Relaxed point defects in Ca3HgZn2Al10Te20 (P1)

Each is one defect in a periodic cell, named by the atoms that it adds and removes. Nearby atoms may have rearranged, and its site needn't be the most stable one. Unless it was free, the lattice is the bulk crystal's, which may come from another functional.

One Al vacancy (Al19Ca6Hg2Te40Zn4, net moment 1 μB), relaxed in r2SCAN:
71
Lattice="-10.2133 10.508 0.0001 -20.4784 10.671 10.5335 20.8191 -10.3445 10.532" pbc="T T T"
Te -1.906 3.208 2.139
Al 0.489 0.002 3.134
Te -4.173 6.765 3.231
Te -8.08 8.45 3.232
Te -12.242 9.975 3.94
Hg -5.818 4.493 4.39
Te 1.208 2.074 4.505
Al -8.897 7.52 5.555
Te 4.982 -0.461 5.795
Te -3.514 3.28 6.045
Hg 2.395 0.522 6.472
Ca -1.019 1.299 6.553
Te -6.963 6.118 6.727
Te -13.338 7.414 7.295
Te 7.423 -3.097 7.359
Te -9.704 9.117 7.442
Al 5.758 1.402 7.535
Al -5.361 8.079 7.491
Al -14.861 11.942 7.569
Al -2.683 4.832 8.012
Te -17.243 12.588 8.349
Te -0.181 4.03 8.414
Te 3.485 2.316 8.498
Te -20.893 14.565 8.471
Ca 11.843 -3.699 9.089
Te -13.019 11.165 9.208
Te 7.541 0.615 9.293
Ca -8.831 6.629 9.343
Te -4.392 4.858 9.979
Te -6.108 8.547 10.012
Te -26.774 19.024 10.049
Al 3.342 0.551 10.384
Al -17.239 11.069 10.488
Zn 17.039 -7.963 10.943
Al 0.161 3.234 10.918
Te 9.317 -3.077 11.049
Te 0.753 0.63 10.999
Zn -3.711 2.465 10.974
Te -19.882 11.177 11.033
Al -20.348 13.828 10.997
Te -11.385 7.536 11.076
Te 12.414 -5.761 11.681
Te -8.122 4.765 11.735
Al -2.659 5.648 11.838
Ca -13.91 9.468 11.809
Al -23.269 16.21 11.849
Ca 6.811 -1.228 11.864
Te 4.846 1.363 12.41
Te -15.772 11.881 12.465
Te -1.759 3.325 12.66
Zn 11.015 -3.792 12.94
Zn -9.559 6.667 12.851
Al 0.714 0.068 13.632
Al 3.283 3.2 13.565
Te -4.104 6.789 13.71
Te -7.841 8.58 13.693
Te -11.988 10.222 14.496
Te 1.531 2.063 15.071
Al 8.085 -2.89 15.223
Te 10.098 -4.586 15.291
Te -10.488 5.982 15.254
Al -12.412 7.718 15.289
Al -8.649 7.756 16.083
Te 4.812 -0.127 16.502
Te -3.355 3.372 16.569
Te -6.779 6.243 17.159
Ca -0.791 1.51 17.251
Te -9.415 9.394 17.893
Al -5.34 8.25 18.023
Al -2.588 4.974 18.495
Te -4.22 5.064 20.558
